Relaxed surfaces of NbZrSi (I4/mmm)

Miller indices refer to the conventional cell with roughly a = 3.8 Å, c = 14.7 Å. A slab's termination, or an adsorbate's site, needn't be the most stable one. Unless it was free, the lattice is the bulk crystal's, which may come from another functional.

A (001) slab (4 Nb, 4 Si and 4 Zr atoms), relaxed in PBEsol:
12
Lattice="3.7967 0 0 0 3.7967 0 0 0 27.5872" pbc="T T F"
Zr 0 0 7.711
Si 1.898 1.898 8.158
Nb 1.898 0 10.131
Nb 0 1.898 10.131
Si 1.898 1.898 12.102
Zr 0 0 12.708
Zr 1.898 1.898 14.879
Si 0 0 15.485
Nb 1.898 0 17.456
Nb 0 1.898 17.456
Si 0 0 19.429
Zr 1.898 1.898 19.877

A (112) slab (10 Nb, 10 Si and 10 Zr atoms), relaxed in PBEsol:
30
Lattice="5.3694 0 0 0 7.8262 0 0 0 26.2583" pbc="T T F"
Si 0 1.881 7.489
Zr 2.685 2.427 7.91
Nb 1.336 7.464 8.11
Nb 4.034 7.464 8.11
Si 2.685 5.103 8.496
Zr 0 4.434 8.555
Si 2.685 0.9 10.061
Zr 0 1.551 10.262
Nb 1.345 6.442 10.59
Nb 4.024 6.442 10.59
Zr 2.685 3.542 10.961
Si 0 4.14 11.216
Si 0 7.824 12.536
Zr 2.685 0.613 12.77
Nb 1.342 5.524 13.129
Nb 4.027 5.524 13.129
Zr 0 2.609 13.488
Si 2.685 3.223 13.722
Si 2.685 6.908 15.042
Zr 0 7.506 15.297
Nb 1.34 4.606 15.668
Nb 4.03 4.606 15.668
Zr 2.685 1.671 15.996
Si 0 2.322 16.197
Zr 2.685 6.614 17.704
Si 0 5.945 17.763
Nb 1.349 3.583 18.148
Nb 4.02 3.583 18.148
Zr 0 0.795 18.349
Si 2.685 1.341 18.769

A (110) slab (20 Nb, 20 Si and 20 Zr atoms), relaxed in PBEsol:
60
Lattice="5.3694 0 0 0 14.7026 0 0 0 28.4235" pbc="T T F"
Nb 1.428 0 7.631
Nb 3.942 0 7.631
Si 0 1.983 8.773
Si 2.685 5.36 8.815
Si 2.685 9.343 8.815
Si 0 12.72 8.773
Zr 2.685 2.601 8.983
Zr 0 4.71 8.982
Zr 0 9.993 8.982
Zr 2.685 12.102 8.983
Nb 1.345 7.351 10.053
Nb 4.025 7.351 10.053
Nb 1.332 0 10.215
Nb 4.037 0 10.215
Zr 0 2.612 11.541
Zr 2.685 4.72 11.525
Si 0 5.412 11.518
Si 0 9.291 11.518
Zr 2.685 9.982 11.525
Zr 0 12.091 11.541
Si 2.685 1.96 11.587
Si 2.685 12.743 11.587
Nb 1.351 7.351 12.826
Nb 4.018 7.351 12.826
Nb 1.337 0 12.911
Nb 4.033 0 12.911
Si 0 1.969 14.237
Zr 2.685 2.62 14.235
Zr 0 4.731 14.189
Si 2.685 5.382 14.186
Si 2.685 9.321 14.186
Zr 0 9.972 14.189
Zr 2.685 12.082 14.235
Si 0 12.733 14.237
Nb 1.348 7.351 15.512
Nb 4.022 7.351 15.512
Nb 1.333 0 15.597
Nb 4.036 0 15.597
Si 0 5.392 16.837
Si 0 9.311 16.837
Si 2.685 1.94 16.906
Zr 0 2.631 16.898
Zr 2.685 4.74 16.882
Zr 2.685 9.963 16.882
Zr 0 12.072 16.898
Si 2.685 12.763 16.906
Nb 1.353 7.351 18.209
Nb 4.017 7.351 18.209
Nb 1.34 0 18.371
Nb 4.029 0 18.371
Zr 2.685 2.641 19.442
Zr 0 4.751 19.44
Zr 0 9.952 19.44
Zr 2.685 12.061 19.442
Si 0 1.991 19.609
Si 0 12.711 19.609
Si 2.685 5.369 19.65
Si 2.685 9.334 19.65
Nb 1.257 7.351 20.793
Nb 4.112 7.351 20.793

A (114) slab (10 Nb, 10 Si and 10 Zr atoms), relaxed in PBEsol:
30
Lattice="5.3694 0 0 2.6847 9.1034 0 0 0 24.5922" pbc="T T F"
Zr 5.369 3.924 7.691
Si 2.684 4.479 7.792
Si 2.684 0.016 7.997
Nb 4.038 6.813 8.007
Nb 6.699 6.812 8.007
Zr 5.369 0.468 8.567
Zr 2.684 2.261 9.615
Si 5.369 2.751 10.051
Nb 4.028 5.161 10.131
Nb 6.71 5.161 10.131
Si 2.684 7.514 10.222
Zr 5.369 8.047 10.616
Zr 5.37 0.674 11.837
Si 2.685 1.196 12.201
Nb 1.342 3.561 12.296
Nb 4.027 3.561 12.296
Si 5.369 5.926 12.391
Zr 2.684 6.449 12.755
Zr 5.37 8.178 13.976
Si 2.685 8.711 14.37
Nb 1.344 1.961 14.461
Nb 4.026 1.961 14.461
Si 2.685 4.371 14.541
Zr 5.37 4.861 14.977
Zr 2.685 6.654 16.025
Nb 1.355 0.31 16.586
Nb 4.016 0.31 16.585
Si 5.37 7.106 16.596
Si 5.37 2.643 16.8
Zr 2.686 3.198 16.901
